Relaxed surfaces of Ni3GaTe2 (P63/mmc)

Miller indices refer to the conventional cell with roughly a = 7.9 Å, c = 15.7 Å. A slab's termination, or an adsorbate's site, needn't be the most stable one. Unless it was free, the lattice is the bulk crystal's, which may come from another functional.

A (0001) slab (16 Ga, 48 Ni and 32 Te atoms), relaxed in RPBE:
96
Lattice="7.9456 0 0 0 13.7621 0 0 0 30.6112" pbc="T T F"
Ni 0 0.017 7.8
Te 0 2.368 8.61
Te 2.03 12.591 8.614
Te 5.915 12.591 8.614
Te 3.973 2.302 8.734
Te 1.993 5.742 8.664
Te 5.953 5.742 8.664
Te 0 9.17 8.731
Te 3.973 9.158 8.662
Ni 1.972 3.457 9.907
Ni 5.974 3.457 9.907
Ni 0 6.85 9.904
Ni 3.973 6.878 9.882
Ni 2.005 10.328 9.901
Ni 5.941 10.328 9.901
Ni 3.973 13.759 9.905
Ni 0 0 10.202
Ga 2.235 1.294 11.204
Ga 5.711 1.294 11.204
Ni 0 2.244 11.223
Ga 3.973 4.291 11.197
Ga 0 4.607 11.216
Ni 2.064 5.78 11.221
Ni 5.882 5.78 11.221
Ga 1.724 8.178 11.196
Ga 6.221 8.178 11.196
Ni 3.973 9.079 11.216
Ga 0 11.178 11.202
Ga 3.973 11.449 11.231
Ni 1.939 12.645 11.222
Ni 6.006 12.645 11.222
Ni 3.973 0.021 12.555
Ni 2 3.438 12.553
Ni 5.946 3.438 12.553
Ni 0 6.895 12.551
Ni 3.973 6.878 12.624
Ni 1.972 10.311 12.552
Ni 5.974 10.311 12.552
Ni 0 0.005 12.691
Te 3.973 2.299 13.721
Te 0 9.172 13.724
Te 0 2.33 13.797
Te 1.975 5.728 13.784
Te 5.971 5.728 13.784
Te 3.973 9.184 13.78
Te 2.012 12.602 13.795
Te 5.934 12.602 13.795
Ni 0 0.007 15.301
Ni 3.973 6.874 15.31
Te 1.998 1.153 16.827
Te 5.948 1.153 16.827
Te 3.973 4.551 16.814
Te 1.961 8.042 16.816
Te 5.985 8.042 16.816
Te 0 11.459 16.831
Te 0 4.582 16.89
Te 3.973 11.471 16.887
Ni 3.973 6.876 17.92
Ni 0 0.003 17.987
Ni 1.973 3.444 18.058
Ni 5.973 3.444 18.058
Ni 0 6.86 18.056
Ni 2.001 10.333 18.059
Ni 5.945 10.333 18.059
Ni 3.973 13.748 18.06
Ni 1.909 1.101 19.39
Ni 6.036 1.101 19.39
Ga 3.973 2.274 19.395
Ga 0 2.59 19.414
Ni 3.973 4.637 19.388
Ga 1.738 5.587 19.407
Ga 6.207 5.587 19.407
Ni 2.034 7.998 19.389
Ni 5.912 7.998 19.389
Ga 0 9.194 19.38
Ga 3.973 9.465 19.409
Ni 0 11.564 19.395
Ga 2.249 12.465 19.415
Ga 5.697 12.465 19.415
Ni 3.973 6.881 20.409
Ni 0 0.003 20.73
Ni 3.973 0.031 20.707
Ni 2.001 3.424 20.704
Ni 5.945 3.424 20.704
Ni 0 6.884 20.707
Ni 1.968 10.315 20.711
Ni 5.978 10.315 20.711
Te 1.98 1.14 21.947
Te 5.965 1.14 21.947
Te 0 4.579 21.877
Te 0 11.485 21.949
Te 3.973 11.473 21.88
Te 3.973 4.513 22.001
Te 1.943 8.053 21.998
Te 6.003 8.053 21.998
Ni 3.973 6.864 22.812

A (0001) slab with CO2H added as an adsorbate (1 C, 16 Ga, 1 H, 48 Ni, 2 O and 32 Te atoms), relaxed in RPBE with the first 79 atoms held:
100
Lattice="7.9456 0 0 0 13.7621 0 0 0 30.6112" pbc="T T F"
Ni 0 0.017 6.55
Te 0 2.368 7.36
Te 1.993 5.742 7.414
Te 5.953 5.742 7.414
Te 3.973 9.158 7.412
Te 2.03 12.591 7.364
Te 5.915 12.591 7.364
Te 3.973 2.302 7.484
Te 0 9.17 7.481
Ni 3.973 6.878 8.632
Ni 1.972 3.457 8.657
Ni 5.974 3.457 8.657
Ni 0 6.85 8.654
Ni 2.005 10.328 8.651
Ni 5.941 10.328 8.651
Ni 3.973 13.759 8.655
Ni 0 0 8.952
Ga 3.973 4.291 9.947
Ga 1.724 8.178 9.946
Ga 6.221 8.178 9.946
Ga 2.235 1.294 9.954
Ga 5.711 1.294 9.954
Ni 0 2.244 9.973
Ga 0 4.607 9.966
Ni 2.064 5.78 9.971
Ni 5.882 5.78 9.971
Ni 3.973 9.079 9.966
Ga 0 11.178 9.952
Ga 3.973 11.449 9.981
Ni 1.939 12.645 9.972
Ni 6.006 12.645 9.972
Ni 3.973 0.021 11.305
Ni 2 3.438 11.303
Ni 5.946 3.438 11.303
Ni 0 6.895 11.301
Ni 1.972 10.311 11.302
Ni 5.974 10.311 11.302
Ni 0 0.005 11.441
Ni 3.973 6.878 11.374
Te 0 2.33 12.547
Te 3.973 2.299 12.471
Te 1.975 5.728 12.534
Te 5.971 5.728 12.534
Te 0 9.172 12.474
Te 3.973 9.184 12.53
Te 2.012 12.602 12.545
Te 5.934 12.602 12.545
Ni 0 0.007 14.051
Ni 3.973 6.874 14.06
Te 1.998 1.153 15.577
Te 5.948 1.153 15.577
Te 0 4.582 15.64
Te 3.973 4.551 15.564
Te 1.961 8.042 15.566
Te 5.985 8.042 15.566
Te 0 11.459 15.581
Te 3.973 11.471 15.637
Ni 0 0.003 16.737
Ni 3.973 6.876 16.67
Ni 1.973 3.444 16.808
Ni 5.973 3.444 16.808
Ni 0 6.86 16.806
Ni 2.001 10.333 16.809
Ni 5.945 10.333 16.809
Ni 3.973 13.748 16.81
Ni 1.909 1.101 18.14
Ni 6.036 1.101 18.14
Ga 3.973 2.274 18.145
Ni 3.973 4.637 18.138
Ni 2.034 7.998 18.139
Ni 5.912 7.998 18.139
Ga 0 9.194 18.13
Ni 0 11.564 18.145
Ga 0 2.59 18.164
Ga 1.738 5.587 18.157
Ga 6.207 5.587 18.157
Ga 3.973 9.465 18.159
Ga 2.249 12.465 18.165
Ga 5.697 12.465 18.165
Ni 3.967 6.883 19.266
Ni 0.002 0.003 19.484
Ni 3.973 0.031 19.457
Ni 1.996 3.42 19.451
Ni 5.949 3.423 19.458
Ni 0.01 6.88 19.462
Ni 1.971 10.312 19.461
Ni 5.974 10.327 19.457
Te 0.005 4.577 20.622
Te 3.971 11.475 20.628
Te 1.982 1.141 20.699
Te 5.965 1.137 20.698
Te 3.974 4.537 20.718
Te 1.997 8.029 20.719
Te 5.997 8.05 20.717
Te 0.003 11.48 20.699
Ni 4.055 6.842 21.746
C 4.318 6.698 23.627
O 5.598 6.416 24.056
O 3.391 6.838 24.41
H 5.559 6.365 25.037

A (0001) slab with CO2H added as an adsorbate (1 C, 16 Ga, 1 H, 48 Ni, 2 O and 32 Te atoms), relaxed in RPBE with the first 79 atoms held:
100
Lattice="7.9456 0 0 0 13.7621 0 0 0 30.6112" pbc="T T F"
Ni 0 0.017 6.55
Te 0 2.368 7.36
Te 1.993 5.742 7.414
Te 5.953 5.742 7.414
Te 3.973 9.158 7.412
Te 2.03 12.591 7.364
Te 5.915 12.591 7.364
Te 3.973 2.302 7.484
Te 0 9.17 7.481
Ni 3.973 6.878 8.632
Ni 1.972 3.457 8.657
Ni 5.974 3.457 8.657
Ni 0 6.85 8.654
Ni 2.005 10.328 8.651
Ni 5.941 10.328 8.651
Ni 3.973 13.759 8.655
Ni 0 0 8.952
Ga 3.973 4.291 9.947
Ga 1.724 8.178 9.946
Ga 6.221 8.178 9.946
Ga 2.235 1.294 9.954
Ga 5.711 1.294 9.954
Ni 0 2.244 9.973
Ga 0 4.607 9.966
Ni 2.064 5.78 9.971
Ni 5.882 5.78 9.971
Ni 3.973 9.079 9.966
Ga 0 11.178 9.952
Ga 3.973 11.449 9.981
Ni 1.939 12.645 9.972
Ni 6.006 12.645 9.972
Ni 3.973 0.021 11.305
Ni 2 3.438 11.303
Ni 5.946 3.438 11.303
Ni 0 6.895 11.301
Ni 1.972 10.311 11.302
Ni 5.974 10.311 11.302
Ni 0 0.005 11.441
Ni 3.973 6.878 11.374
Te 0 2.33 12.547
Te 3.973 2.299 12.471
Te 1.975 5.728 12.534
Te 5.971 5.728 12.534
Te 0 9.172 12.474
Te 3.973 9.184 12.53
Te 2.012 12.602 12.545
Te 5.934 12.602 12.545
Ni 0 0.007 14.051
Ni 3.973 6.874 14.06
Te 1.998 1.153 15.577
Te 5.948 1.153 15.577
Te 0 4.582 15.64
Te 3.973 4.551 15.564
Te 1.961 8.042 15.566
Te 5.985 8.042 15.566
Te 0 11.459 15.581
Te 3.973 11.471 15.637
Ni 0 0.003 16.737
Ni 3.973 6.876 16.67
Ni 1.973 3.444 16.808
Ni 5.973 3.444 16.808
Ni 0 6.86 16.806
Ni 2.001 10.333 16.809
Ni 5.945 10.333 16.809
Ni 3.973 13.748 16.81
Ni 1.909 1.101 18.14
Ni 6.036 1.101 18.14
Ga 3.973 2.274 18.145
Ni 3.973 4.637 18.138
Ni 2.034 7.998 18.139
Ni 5.912 7.998 18.139
Ga 0 9.194 18.13
Ni 0 11.564 18.145
Ga 0 2.59 18.164
Ga 1.738 5.587 18.157
Ga 6.207 5.587 18.157
Ga 3.973 9.465 18.159
Ga 2.249 12.465 18.165
Ga 5.697 12.465 18.165
Ni 3.98 6.876 19.324
Ni 0 0.006 19.488
Ni 3.972 0.031 19.455
Ni 2.007 3.433 19.458
Ni 5.939 3.434 19.455
Ni 7.938 6.878 19.462
Ni 1.974 10.318 19.466
Ni 5.97 10.314 19.464
Te 7.944 4.575 20.626
Te 3.973 11.481 20.63
Te 1.985 1.147 20.697
Te 5.96 1.149 20.696
Te 3.972 4.596 20.72
Te 1.966 8.04 20.71
Te 5.952 8.024 20.716
Te -0.001 11.476 20.699
Ni 3.919 6.917 21.812
O 3.745 7.138 23.674
O 1.933 8.547 23.723
C 2.821 7.863 24.25
H 2.897 7.815 25.361

A (0001) slab with CO2H added as an adsorbate (1 C, 16 Ga, 1 H, 48 Ni, 2 O and 32 Te atoms), relaxed in RPBE with the first 79 atoms held:
100
Lattice="7.9456 0 0 0 13.7621 0 0 0 30.6112" pbc="T T F"
Ni 0 0.017 6.55
Te 0 2.368 7.36
Te 1.993 5.742 7.414
Te 5.953 5.742 7.414
Te 3.973 9.158 7.412
Te 2.03 12.591 7.364
Te 5.915 12.591 7.364
Te 3.973 2.302 7.484
Te 0 9.17 7.481
Ni 3.973 6.878 8.632
Ni 1.972 3.457 8.657
Ni 5.974 3.457 8.657
Ni 0 6.85 8.654
Ni 2.005 10.328 8.651
Ni 5.941 10.328 8.651
Ni 3.973 13.759 8.655
Ni 0 0 8.952
Ga 3.973 4.291 9.947
Ga 1.724 8.178 9.946
Ga 6.221 8.178 9.946
Ga 2.235 1.294 9.954
Ga 5.711 1.294 9.954
Ni 0 2.244 9.973
Ga 0 4.607 9.966
Ni 2.064 5.78 9.971
Ni 5.882 5.78 9.971
Ni 3.973 9.079 9.966
Ga 0 11.178 9.952
Ga 3.973 11.449 9.981
Ni 1.939 12.645 9.972
Ni 6.006 12.645 9.972
Ni 3.973 0.021 11.305
Ni 2 3.438 11.303
Ni 5.946 3.438 11.303
Ni 0 6.895 11.301
Ni 1.972 10.311 11.302
Ni 5.974 10.311 11.302
Ni 0 0.005 11.441
Ni 3.973 6.878 11.374
Te 0 2.33 12.547
Te 3.973 2.299 12.471
Te 1.975 5.728 12.534
Te 5.971 5.728 12.534
Te 0 9.172 12.474
Te 3.973 9.184 12.53
Te 2.012 12.602 12.545
Te 5.934 12.602 12.545
Ni 0 0.007 14.051
Ni 3.973 6.874 14.06
Te 1.998 1.153 15.577
Te 5.948 1.153 15.577
Te 0 4.582 15.64
Te 3.973 4.551 15.564
Te 1.961 8.042 15.566
Te 5.985 8.042 15.566
Te 0 11.459 15.581
Te 3.973 11.471 15.637
Ni 0 0.003 16.737
Ni 3.973 6.876 16.67
Ni 1.973 3.444 16.808
Ni 5.973 3.444 16.808
Ni 0 6.86 16.806
Ni 2.001 10.333 16.809
Ni 5.945 10.333 16.809
Ni 3.973 13.748 16.81
Ni 1.909 1.101 18.14
Ni 6.036 1.101 18.14
Ga 3.973 2.274 18.145
Ni 3.973 4.637 18.138
Ni 2.034 7.998 18.139
Ni 5.912 7.998 18.139
Ga 0 9.194 18.13
Ni 0 11.564 18.145
Ga 0 2.59 18.164
Ga 1.738 5.587 18.157
Ga 6.207 5.587 18.157
Ga 3.973 9.465 18.159
Ga 2.249 12.465 18.165
Ga 5.697 12.465 18.165
Ni 5.949 3.431 19.447
Ni 3.954 6.869 19.381
Ni -0.001 0.005 19.49
Ni 3.971 0.029 19.455
Ni 2.007 3.435 19.458
Ni 0.004 6.866 19.459
Ni 1.977 10.319 19.456
Ni 5.957 10.319 19.458
Te 0.004 4.57 20.63
Te 3.969 11.483 20.633
Te 1.983 1.148 20.697
Te 5.958 1.15 20.696
Te 3.997 4.584 20.706
Te 1.995 8.042 20.703
Te 5.957 8.021 20.715
Te 7.944 11.474 20.697
Ni 4.016 6.908 21.928
O 2.759 6.142 23.555
O 4.609 7.339 23.83
C 3.604 6.709 24.313
H 3.486 6.661 25.414
